Relaxed structures from a DFT study of F on S's site at the I2 stacking fault on (0001) in CdS (P63mc)

They can include metastable forms and reference structures, such as a clean host or a free molecule. Learned potentials proposed many of the starting structures, and made any amorphous part.

A guest at one site (Cd96FS95, charge +1), relaxed in r2SCAN:
192
Lattice="12.4917 -7.2121 0 0 14.4242 0 -2.082 -1.202 27.0713" pbc="T T T"
Cd 10.412 -3.611 0
Cd 0 0 -0.002
Cd 4.163 -0.001 0.001
Cd 2.083 3.603 0.001
Cd 6.246 3.603 0.002
Cd 10.413 3.605 -0.002
Cd 8.333 7.213 -0.003
Cd 2.082 10.821 0.002
S 6.241 -3.595 2.549
S 8.323 0.01 2.549
S -0.001 7.216 2.545
S 4.167 7.216 2.545
S 8.336 7.222 2.55
S 10.412 -3.605 2.553
S 0.004 0.009 2.551
S 4.161 0.009 2.554
S 2.083 3.61 2.554
S 6.245 3.608 2.554
S 10.417 3.616 2.55
S 2.083 10.832 2.557
Cd 10.418 -6.007 3.39
Cd 4.165 -2.39 3.389
Cd 8.329 -2.397 3.365
Cd 2.082 1.208 3.387
Cd 6.241 1.205 3.388
Cd 10.409 1.21 3.366
Cd 0.002 4.814 3.376
Cd 4.164 4.814 3.377
Cd 8.329 4.815 3.365
Cd 2.083 8.421 3.359
Cd 6.249 8.422 3.364
Cd 0.001 12.035 3.389
S 10.428 -6.006 5.949
S 8.33 -2.392 5.921
S 2.083 1.219 5.95
S 6.23 1.206 5.949
S 10.406 1.217 5.922
S 0.004 4.821 5.935
S 4.162 4.822 5.935
S 8.328 4.82 5.922
S 2.083 8.427 5.916
S 6.252 8.429 5.921
S 4.165 -2.372 5.95
S 0 12.052 5.95
Cd 6.249 -3.593 6.741
Cd 10.408 -3.593 6.743
Cd 8.327 0.011 6.742
Cd 6.249 3.619 6.742
Cd 10.408 3.619 6.742
Cd -0.001 7.232 6.737
Cd 4.167 7.232 6.737
Cd 8.33 7.223 6.742
Cd 2.083 10.827 6.733
Cd 0.017 0.023 6.806
Cd 4.149 0.023 6.805
Cd 2.083 3.622 6.761
S 6.248 -3.586 9.302
S 10.407 -3.592 9.302
S 8.322 0.012 9.302
S 6.25 3.62 9.302
S 10.41 3.626 9.302
S 2.083 3.651 9.334
S -0.005 7.246 9.296
S 4.171 7.247 9.296
S 8.335 7.224 9.302
S 2.083 10.82 9.295
S 0.041 0.037 9.39
S 4.125 0.037 9.389
Cd 10.399 -5.991 10.122
Cd 4.156 -2.405 10.097
Cd 8.328 -2.389 10.129
Cd 6.258 1.221 10.121
Cd 10.401 1.222 10.123
Cd 8.329 4.824 10.129
Cd -0.021 4.852 10.106
Cd 4.187 4.852 10.106
Cd 2.083 8.42 10.135
Cd 6.257 8.434 10.123
Cd 0.01 12.019 10.097
Cd 2.083 1.291 10.176
F 2.083 1.645 12.539
S 10.502 -6.024 12.679
S 4.209 -2.43 12.667
S 8.335 -2.425 12.682
S 6.155 1.188 12.678
S 10.36 1.177 12.678
S 0.033 4.822 12.661
S 4.133 4.821 12.66
S 8.322 4.787 12.682
S 2.083 8.449 12.689
S 6.298 8.389 12.678
S -0.043 11.995 12.667
Cd 8.387 -4.831 13.522
Cd 6.281 -1.205 13.548
Cd 10.415 -1.227 13.525
Cd 0.058 2.445 13.475
Cd 4.107 2.444 13.474
Cd 8.27 2.381 13.522
Cd 6.242 5.985 13.525
Cd 10.376 6.007 13.548
Cd 2.083 6.055 13.536
Cd -0.056 9.563 13.524
Cd 4.222 9.563 13.524
Cd 2.083 -1.723 13.697
S 0.056 2.36 16.002
S 4.109 2.36 16.001
S 8.351 -4.841 16.064
S 2.083 -1.216 16.112
S 6.262 -1.231 16.079
S 10.428 -1.232 16.066
S 8.306 2.37 16.064
S 2.083 6.004 16.074
S 6.229 5.98 16.066
S 10.395 5.981 16.079
S -0.004 9.609 16.068
S 4.169 9.609 16.068
Cd 6.269 -3.641 16.922
Cd 10.449 -3.646 16.885
Cd -0.037 -0.016 16.924
Cd 4.202 -0.016 16.924
Cd 8.349 -0.031 16.926
Cd 2.083 3.609 16.932
Cd 6.208 3.565 16.885
Cd 10.387 3.571 16.921
Cd 0 7.204 16.926
Cd 4.165 7.204 16.927
Cd 8.308 7.181 16.925
Cd 2.083 10.77 16.966
S 10.424 -3.63 19.43
S 6.233 3.581 19.429
S 6.253 -3.624 19.46
S 0 -0.013 19.455
S 4.165 -0.013 19.456
S 8.333 -0.02 19.463
S 2.083 3.593 19.461
S 10.404 3.588 19.46
S 0 7.198 19.464
S 4.165 7.199 19.464
S 8.324 7.192 19.462
S 2.083 10.798 19.488
Cd 8.341 -4.823 20.296
Cd 2.083 -1.212 20.307
Cd 6.249 -1.22 20.304
Cd 10.414 -1.231 20.3
Cd 0.002 2.39 20.313
Cd 4.164 2.39 20.314
Cd 8.316 2.389 20.297
Cd 2.082 6 20.31
Cd 6.243 5.981 20.298
Cd 10.408 5.992 20.303
Cd -0.012 9.598 20.317
Cd 4.177 9.598 20.319
S 8.332 -4.816 22.84
S 2.082 -1.209 22.848
S 6.246 -1.211 22.847
S 10.411 -1.215 22.843
S 8.324 2.397 22.841
S 6.246 5.996 22.842
S 10.412 6.001 22.845
S 0.001 2.395 22.851
S 4.164 2.395 22.852
S 2.082 6.001 22.852
S -0.002 9.607 22.856
S 4.168 9.608 22.858
Cd 6.253 -3.614 23.69
Cd 10.41 -3.616 23.692
Cd 0 -0.01 23.691
Cd 4.165 -0.01 23.691
Cd 8.33 -0.008 23.681
Cd 2.083 3.598 23.692
Cd 6.247 3.597 23.695
Cd 10.405 3.598 23.688
Cd -0.002 7.201 23.691
Cd 4.168 7.201 23.689
Cd 8.327 7.204 23.68
Cd 2.082 10.811 23.689
S 6.25 -3.608 26.238
S 10.411 -3.609 26.238
S 0 -0.001 26.237
S 4.163 -0.002 26.236
S 8.328 0 26.23
S 2.082 3.603 26.238
S 6.246 3.604 26.241
S 10.41 3.606 26.235
S 0 7.214 26.239
S 4.167 7.211 26.237
S 8.33 7.211 26.229
S 2.081 10.819 26.236
Cd 4.164 -4.807 27.066
Cd 6.247 -1.202 27.067
Cd 10.409 -1.203 27.064
Cd 2.083 6.009 27.064

A guest at one site (Cd96FS95, charge +1), relaxed in r2SCAN:
192
Lattice="12.4917 -7.2121 0 0 14.4242 0 -2.082 -1.202 27.0713" pbc="T T T"
Cd 10.414 -3.616 0.004
Cd 4.159 -0.007 0.004
Cd 8.332 -0.007 0.004
Cd 2.08 3.6 0.009
Cd 6.245 3.6 0.012
Cd 10.411 3.601 0.011
Cd 0.002 7.204 -0.001
Cd 4.166 7.208 0.004
Cd 8.326 7.209 0.006
Cd 2.077 10.809 0.003
Cd 6.245 10.807 0.005
S 0.002 0.002 2.545
S -0.001 7.212 2.548
S 6.246 -3.606 2.553
S 10.411 -3.607 2.552
S 4.163 0.002 2.551
S 8.327 0.002 2.551
S 2.083 3.606 2.554
S 6.245 3.606 2.557
S 10.411 3.607 2.557
S 4.165 7.211 2.55
S 8.33 7.213 2.553
S 2.081 10.819 2.551
Cd 10.414 -6.011 3.386
Cd 4.163 -2.401 3.382
Cd 8.329 -2.401 3.382
Cd 2.081 1.202 3.387
Cd 6.245 1.201 3.388
Cd 10.409 1.201 3.386
Cd 0.001 4.809 3.385
Cd 4.164 4.809 3.391
Cd 8.327 4.809 3.387
Cd 2.082 8.413 3.379
Cd 6.246 8.414 3.383
Cd 0.001 12.026 3.384
S 10.418 -6.006 5.939
S 4.165 -2.387 5.936
S 8.33 -2.388 5.935
S 2.086 1.211 5.94
S 6.243 1.211 5.941
S 10.404 1.207 5.939
S 0.006 4.813 5.938
S 4.164 4.813 5.944
S 8.324 4.813 5.939
S 2.083 8.42 5.931
S 6.246 8.42 5.934
S 0 12.038 5.937
Cd 6.248 -3.596 6.746
Cd 2.082 10.827 6.746
Cd 10.41 -3.598 6.753
Cd 0.01 0.014 6.781
Cd 4.164 0.013 6.778
Cd 8.32 0.013 6.778
Cd 2.084 3.61 6.774
Cd 6.245 3.611 6.774
Cd 10.412 3.614 6.753
Cd -0.001 7.22 6.755
Cd 4.164 7.218 6.763
Cd 8.331 7.22 6.755
S 6.249 -3.59 9.302
S 10.407 -3.589 9.309
S 0.026 0.029 9.342
S 4.165 0.021 9.34
S 8.305 0.028 9.339
S 2.085 3.618 9.335
S 6.246 3.618 9.335
S 10.415 3.623 9.309
S -0.004 7.227 9.311
S 4.165 7.222 9.322
S 8.335 7.228 9.312
S 2.081 10.833 9.302
Cd 10.415 -5.993 10.127
Cd 4.165 -2.397 10.115
Cd 8.327 -2.387 10.126
Cd 10.407 1.219 10.126
Cd -0.005 4.825 10.129
Cd 4.165 4.822 10.147
Cd 8.336 4.825 10.128
Cd 2.08 8.432 10.121
Cd 6.25 8.432 10.12
Cd 0.003 12.037 10.126
Cd 2.101 1.229 10.194
Cd 6.23 1.228 10.19
S 10.418 -5.993 12.689
S 4.165 -2.399 12.677
S 8.325 -2.382 12.687
S 10.403 1.219 12.687
S -0.006 4.825 12.689
S 8.336 4.825 12.689
S 4.166 4.856 12.722
S 2.075 8.45 12.682
S 6.254 8.45 12.681
S 0.005 12.042 12.687
S 2.123 1.244 12.78
S 6.208 1.244 12.776
Cd 8.339 -4.786 13.514
Cd 2.094 -1.199 13.489
Cd 6.236 -1.198 13.488
Cd 10.406 -1.182 13.516
Cd -0.011 2.426 13.517
Cd 8.341 2.427 13.516
Cd 10.416 6.03 13.517
Cd 2.058 6.055 13.494
Cd 6.272 6.056 13.495
Cd -0.01 9.639 13.513
Cd 4.165 9.624 13.52
Cd 4.166 2.498 13.57
F 4.164 2.85 15.937
S 2.111 6.027 16.049
S 6.217 6.027 16.048
S 8.381 -4.831 16.068
S 2.04 -1.227 16.058
S 6.286 -1.225 16.057
S 10.41 -1.218 16.07
S 0.091 2.392 16.074
S 8.237 2.392 16.072
S 10.409 5.994 16.07
S -0.055 9.592 16.068
S 4.163 9.656 16.074
Cd 6.305 -3.657 16.912
Cd 10.468 -3.622 16.914
Cd -0.029 -0.003 16.946
Cd 8.356 -0.003 16.946
Cd 10.351 3.591 16.914
Cd 2.139 3.651 16.866
Cd 6.189 3.65 16.865
Cd 0 7.187 16.914
Cd 8.328 7.187 16.915
Cd 4.164 7.262 16.917
Cd 2.022 10.766 16.912
Cd 4.163 -0.521 17.097
S 2.121 3.574 19.393
S 6.204 3.573 19.392
S 6.248 -3.621 19.454
S 10.421 -3.624 19.455
S -0.003 -0.017 19.476
S 4.162 -0.024 19.514
S 8.328 -0.017 19.476
S 10.396 3.588 19.455
S 0.007 7.189 19.455
S 4.163 7.203 19.454
S 8.319 7.189 19.455
S 2.077 10.803 19.455
Cd 8.335 -4.829 20.301
Cd 2.051 -1.239 20.347
Cd 6.275 -1.238 20.347
Cd 10.419 -1.221 20.31
Cd 0.019 2.398 20.288
Cd 4.163 2.405 20.344
Cd 8.306 2.398 20.288
Cd 2.09 5.983 20.286
Cd 6.236 5.982 20.285
Cd 10.398 5.991 20.31
Cd -0.01 9.595 20.301
Cd 4.163 9.604 20.31
S 8.33 -4.823 22.841
S 10.41 -1.215 22.848
S 0.009 2.397 22.829
S 8.316 2.397 22.829
S 2.084 5.988 22.827
S 6.242 5.987 22.826
S 10.408 5.997 22.848
S -0.004 9.601 22.841
S 4.163 9.603 22.848
S 2.078 -1.219 22.873
S 6.249 -1.219 22.873
S 4.163 2.386 22.861
Cd 6.25 -3.631 23.702
Cd 10.413 -3.622 23.686
Cd -0.009 -0.002 23.693
Cd 4.163 -0.021 23.709
Cd 8.335 -0.002 23.694
Cd 2.078 3.596 23.704
Cd 6.248 3.596 23.706
Cd 10.403 3.59 23.686
Cd 0.006 7.195 23.685
Cd 4.163 7.193 23.68
Cd 8.32 7.195 23.683
Cd 2.076 10.793 23.702
S 6.247 -3.616 26.242
S 10.411 -3.615 26.23
S -0.003 -0.003 26.234
S 4.163 -0.006 26.247
S 8.33 -0.003 26.236
S 2.082 3.599 26.241
S 6.245 3.6 26.243
S 10.407 3.598 26.229
S 0.002 7.204 26.229
S 4.164 7.204 26.225
S 8.324 7.204 26.227
S 2.08 10.809 26.242
Cd 10.406 6.003 27.068

A guest at one site (Cd96FS95, charge +1), relaxed in r2SCAN:
192
Lattice="12.4917 -7.2121 0 0 14.4242 0 -2.082 -1.202 27.0713" pbc="T T T"
Cd 0.003 0.001 0.002
Cd 4.161 0.001 0.003
Cd 2.082 3.602 0.003
S 6.25 -3.609 2.536
S 10.406 -3.604 2.538
S 8.333 -0.002 2.535
S 6.251 3.608 2.537
S 10.407 3.603 2.536
S 0.001 7.216 2.536
S 4.165 7.217 2.535
S 8.324 7.21 2.536
S 2.082 10.813 2.538
S 0.007 0.003 2.56
S 4.158 0.003 2.561
S 2.083 3.598 2.561
Cd 10.402 -6.009 3.351
Cd 4.167 -2.412 3.351
Cd 8.326 -2.402 3.366
Cd 2.082 1.202 3.407
Cd 6.255 1.204 3.35
Cd 10.411 1.202 3.366
Cd -0.005 4.814 3.351
Cd 4.171 4.814 3.35
Cd 8.331 4.809 3.365
Cd 2.083 8.411 3.366
Cd 6.246 8.414 3.366
Cd -0.002 12.012 3.351
S 10.392 -6.002 5.911
S 4.167 -2.425 5.91
S 8.32 -2.399 5.923
S 6.266 1.21 5.91
S 10.41 1.202 5.923
S -0.016 4.82 5.911
S 4.181 4.82 5.91
S 8.337 4.813 5.922
S 2.083 8.404 5.923
S 6.247 8.414 5.923
S -0.001 11.999 5.911
S 2.083 1.202 5.99
Cd 10.401 -3.601 6.736
Cd -0.047 -0.028 6.696
Cd 4.213 -0.028 6.696
Cd 6.256 3.611 6.735
Cd 2.083 3.661 6.696
Cd 2.083 10.807 6.736
Cd 6.251 -3.613 6.754
Cd 8.336 0 6.754
Cd 10.406 3.599 6.754
Cd -0.003 7.219 6.754
Cd 4.168 7.218 6.754
Cd 8.321 7.212 6.754
S 6.242 -3.608 9.312
S 10.398 -3.599 9.293
S -0.044 -0.026 9.286
S 4.209 -0.026 9.286
S 8.327 0.005 9.312
S 6.259 3.613 9.292
S 10.415 3.604 9.312
S 2.083 3.657 9.286
S -0.003 7.208 9.312
S 4.168 7.208 9.312
S 8.33 7.217 9.312
S 2.083 10.803 9.293
Cd 2.083 1.202 9.509
Cd 10.389 -5.983 10.137
Cd 4.152 -2.437 10.137
Cd 8.317 -2.398 10.138
Cd 6.268 1.229 10.137
Cd 10.41 1.202 10.148
Cd -0.034 4.813 10.137
Cd 4.199 4.813 10.137
Cd 8.34 4.814 10.138
Cd 2.083 8.4 10.138
Cd 6.246 8.414 10.148
Cd 0.014 11.987 10.137
S 10.493 -6.023 12.685
S 8.351 -2.417 12.688
S 4.134 -2.326 12.685
S 6.163 1.189 12.685
S 10.41 1.202 12.699
S 0.053 4.742 12.685
S 4.112 4.742 12.685
S 8.305 4.795 12.687
S 2.082 8.44 12.688
S 6.246 8.414 12.699
S 0.031 12.098 12.685
F 2.082 1.202 13.162
Cd 8.367 -4.833 13.52
Cd 6.276 -1.219 13.536
Cd 10.45 -1.223 13.521
Cd 8.289 2.379 13.521
Cd 2.082 6.044 13.536
Cd 6.206 5.989 13.521
Cd 10.381 5.993 13.535
Cd -0.001 9.661 13.52
Cd 4.166 9.662 13.521
Cd 2.082 -1.139 13.583
Cd 0.055 2.372 13.584
Cd 4.109 2.372 13.584
S 8.343 -4.82 16.062
S 2.082 -1.164 16.092
S 6.255 -1.208 16.074
S 10.428 -1.209 16.063
S 0.033 2.384 16.092
S 4.131 2.385 16.092
S 8.313 2.392 16.063
S 2.082 6.02 16.074
S 6.229 6.003 16.063
S 10.401 6.005 16.073
S -0.002 9.635 16.062
S 4.167 9.635 16.063
Cd 6.263 -3.615 16.918
Cd 10.42 -3.612 16.91
Cd 8.344 -0.011 16.917
Cd 6.236 3.6 16.911
Cd 10.393 3.598 16.917
Cd 0.002 7.231 16.918
Cd 4.163 7.231 16.917
Cd 8.313 7.201 16.917
Cd 2.082 10.829 16.91
Cd -0.025 -0.015 16.959
Cd 4.189 -0.015 16.959
Cd 2.082 3.635 16.959
S 6.252 -3.609 19.458
S 10.415 -3.61 19.451
S -0.005 -0.003 19.487
S 4.168 -0.003 19.487
S 8.333 -0.004 19.457
S 2.082 3.611 19.487
S 6.241 3.603 19.452
S 10.405 3.604 19.457
S 0.001 7.219 19.458
S 4.164 7.218 19.457
S 8.324 7.208 19.457
S 2.082 10.824 19.451
Cd 8.334 -4.812 20.3
Cd 2.082 -1.207 20.317
Cd 6.258 -1.209 20.308
Cd 10.415 -1.206 20.298
Cd -0.004 2.406 20.317
Cd 4.167 2.406 20.318
Cd 8.324 2.401 20.298
Cd 2.082 6.023 20.308
Cd 6.242 6.008 20.298
Cd 10.398 6.003 20.31
Cd 0 9.623 20.3
Cd 4.164 9.622 20.298
S 8.332 -4.81 22.845
S 10.412 -1.206 22.842
S 8.329 2.404 22.842
S 6.247 6.01 22.842
S 0.001 9.62 22.845
S 4.162 9.619 22.842
S 2.081 -1.203 22.858
S 6.247 -1.203 22.85
S 0 2.403 22.858
S 4.164 2.403 22.858
S 2.083 6.011 22.85
S 10.408 6.009 22.852
Cd 6.248 -3.609 23.676
Cd 10.409 -3.606 23.689
Cd -0.002 -0.002 23.69
Cd 4.165 -0.003 23.689
Cd 8.332 0 23.676
Cd 2.081 3.608 23.689
Cd 6.249 3.607 23.68
Cd 10.409 3.605 23.686
Cd -0.001 7.215 23.676
Cd 4.166 7.215 23.676
Cd 8.327 7.211 23.686
Cd 2.082 10.817 23.689
S 6.247 -3.607 26.225
S 10.413 -3.608 26.238
S 0 -0.001 26.24
S 4.162 -0.003 26.238
S 8.329 0 26.225
S 2.079 3.605 26.238
S 6.248 3.606 26.228
S 10.41 3.609 26.235
S 0 7.213 26.225
S 4.165 7.213 26.225
S 8.331 7.21 26.235
S 2.083 10.821 26.238
Cd 4.167 -4.809 27.055
Cd 8.326 -4.808 27.056
Cd 6.25 -1.204 27.053
Cd 4.167 2.405 27.055
Cd 8.328 2.402 27.055
Cd -2.081 6.012 27.055
Cd 2.083 6.013 27.053
Cd 6.245 6.01 27.055
Cd 0 9.614 27.056

A guest at one site (Cd96FS95, charge +1), relaxed in r2SCAN:
192
Lattice="12.4917 -7.2121 0 0 14.4242 0 -2.082 -1.202 27.0713" pbc="T T T"
Cd 10.41 -3.609 0.001
Cd 4.163 -0.003 0.002
Cd 2.082 3.602 0.002
Cd 6.242 3.601 0.007
Cd 0.001 7.207 -0.002
Cd 2.083 10.815 0.001
Cd 6.245 10.817 -0.002
Cd 0 14.421 0.001
S 8.314 -0.004 2.55
S 10.406 3.598 2.544
S 4.156 7.198 2.55
S 8.322 7.208 2.544
S 6.234 -3.609 2.551
S 10.407 -3.612 2.554
S -0.005 -0.006 2.554
S 4.153 -0.005 2.554
S 2.075 3.595 2.554
S 6.233 3.595 2.56
S -0.006 7.198 2.551
S 2.079 10.814 2.554
Cd 10.403 -6.018 3.376
Cd 4.156 -2.404 3.389
Cd 8.321 -2.411 3.367
Cd 2.075 1.195 3.388
Cd 6.233 1.191 3.391
Cd 10.403 1.193 3.365
Cd -0.001 4.797 3.389
Cd 4.15 4.798 3.391
Cd 8.322 4.801 3.359
Cd 2.075 8.407 3.367
Cd 6.237 8.408 3.365
Cd -0.007 12.014 3.376
S 10.398 -6.023 5.935
S 4.151 -2.395 5.95
S 8.317 -2.415 5.923
S 10.398 1.186 5.922
S 0.004 4.788 5.95
S 8.316 4.798 5.916
S 2.069 8.405 5.923
S 6.229 8.407 5.922
S -0.014 12.012 5.935
S 2.065 1.189 5.951
S 6.217 1.182 5.952
S 4.135 4.789 5.952
Cd 6.234 -3.614 6.743
Cd 10.396 -3.614 6.743
Cd 8.317 -0.012 6.743
Cd 6.237 3.598 6.733
Cd 10.393 3.59 6.737
Cd -0.01 7.201 6.743
Cd 4.15 7.204 6.743
Cd 8.308 7.2 6.737
Cd 2.071 10.806 6.743
Cd -0.016 -0.012 6.761
Cd 4.134 -0.002 6.807
Cd 2.068 3.577 6.806
S 6.231 -3.61 9.303
S 10.395 -3.614 9.303
S -0.04 -0.026 9.334
S 8.31 -0.014 9.303
S 6.243 3.601 9.295
S 10.382 3.58 9.297
S -0.009 7.197 9.303
S 4.145 7.199 9.303
S 8.294 7.196 9.296
S 2.07 10.804 9.303
S 4.111 0.012 9.39
S 2.069 3.549 9.39
Cd 10.359 -6.017 10.106
Cd 4.152 -2.427 10.122
Cd 8.313 -2.415 10.129
Cd 6.241 1.207 10.098
Cd 10.396 1.18 10.124
Cd -0.024 4.805 10.122
Cd 4.168 4.797 10.098
Cd 8.321 4.801 10.135
Cd 2.067 8.402 10.129
Cd 6.222 8.409 10.124
Cd -0.028 11.975 10.106
Cd 2.003 1.153 10.177
F 1.698 0.977 12.539
S 10.412 -6.048 12.661
S 8.347 -2.403 12.683
S 4.129 -2.322 12.679
S 6.288 1.173 12.668
S 10.455 1.167 12.679
S 0.057 4.732 12.679
S 8.296 4.787 12.69
S 4.162 4.855 12.668
S 2.095 8.426 12.683
S 6.241 8.467 12.679
S -0.029 12.037 12.661
Cd 8.351 -4.803 13.525
Cd 2.017 -1.176 13.475
Cd 6.265 -1.234 13.549
Cd 10.457 -1.245 13.523
Cd -0.008 2.33 13.475
Cd 8.4 2.377 13.525
Cd 2.066 6.038 13.549
Cd 10.369 5.984 13.536
Cd 6.261 6.082 13.525
Cd 0.018 9.629 13.525
Cd 4.153 9.674 13.523
Cd 4.612 2.66 13.698
S 2.091 -1.136 16.002
S 0.064 2.375 16.002
S 8.361 -4.812 16.066
S 6.277 -1.204 16.08
S 10.448 -1.208 16.065
S 4.174 2.407 16.112
S 8.334 2.4 16.069
S 2.098 6.034 16.08
S 6.248 6.013 16.069
S 10.413 6.009 16.075
S 0.016 9.642 16.066
S 4.18 9.648 16.065
Cd 6.281 -3.613 16.926
Cd 10.462 -3.623 16.886
Cd -0.004 -0.005 16.931
Cd 4.195 -0.028 16.925
Cd 8.368 -0.006 16.923
Cd 2.076 3.643 16.925
Cd 10.415 3.606 16.927
Cd 0.015 7.242 16.926
Cd 4.181 7.246 16.923
Cd 8.333 7.212 16.927
Cd 2.096 10.868 16.886
Cd 6.286 3.626 16.967
S 10.436 -3.61 19.43
S 2.095 10.838 19.43
S 6.263 -3.604 19.463
S 0.01 0.003 19.461
S 4.174 0.002 19.457
S 8.345 0 19.462
S 2.091 3.609 19.457
S 6.261 3.612 19.489
S 10.42 3.608 19.464
S 0.013 7.222 19.463
S 4.175 7.222 19.462
S 8.337 7.215 19.464
Cd 8.353 -4.801 20.298
Cd 2.092 -1.198 20.314
Cd 6.261 -1.2 20.305
Cd 10.428 -1.209 20.297
Cd 0.012 2.406 20.314
Cd 4.171 2.405 20.308
Cd 8.348 2.398 20.32
Cd 2.094 6.017 20.305
Cd 6.254 6.026 20.32
Cd 10.417 6.011 20.308
Cd 0.021 9.63 20.298
Cd 4.169 9.631 20.297
S 8.337 -4.805 22.842
S 6.251 -1.201 22.848
S 10.418 -1.205 22.841
S 4.168 2.404 22.849
S 2.088 6.009 22.848
S 10.416 6.011 22.85
S 0.01 9.618 22.842
S 4.168 9.62 22.842
S 2.088 -1.2 22.851
S 0.007 2.404 22.851
S 8.335 2.402 22.86
S 6.251 6.013 22.86
Cd 6.253 -3.607 23.684
Cd 10.416 -3.606 23.692
Cd 0.005 0 23.692
Cd 4.171 0 23.692
Cd 8.337 -0.006 23.689
Cd 2.088 3.607 23.692
Cd 6.25 3.605 23.692
Cd 10.421 3.606 23.689
Cd 0.005 7.214 23.684
Cd 4.166 7.218 23.689
Cd 8.336 7.217 23.689
Cd 2.088 10.819 23.692
S 6.247 -3.611 26.234
S 10.411 -3.611 26.237
S -0.001 -0.003 26.238
S 4.162 -0.003 26.238
S 8.328 -0.007 26.236
S 2.081 3.601 26.238
S 6.242 3.601 26.24
S 10.412 3.604 26.237
S -0.001 7.21 26.234
S 4.16 7.211 26.236
S 8.33 7.21 26.236
S 2.081 10.817 26.237
Cd 6.243 -1.207 27.068
Cd 8.329 2.399 27.062
Cd 2.079 6.006 27.068
Cd 6.245 6.009 27.062
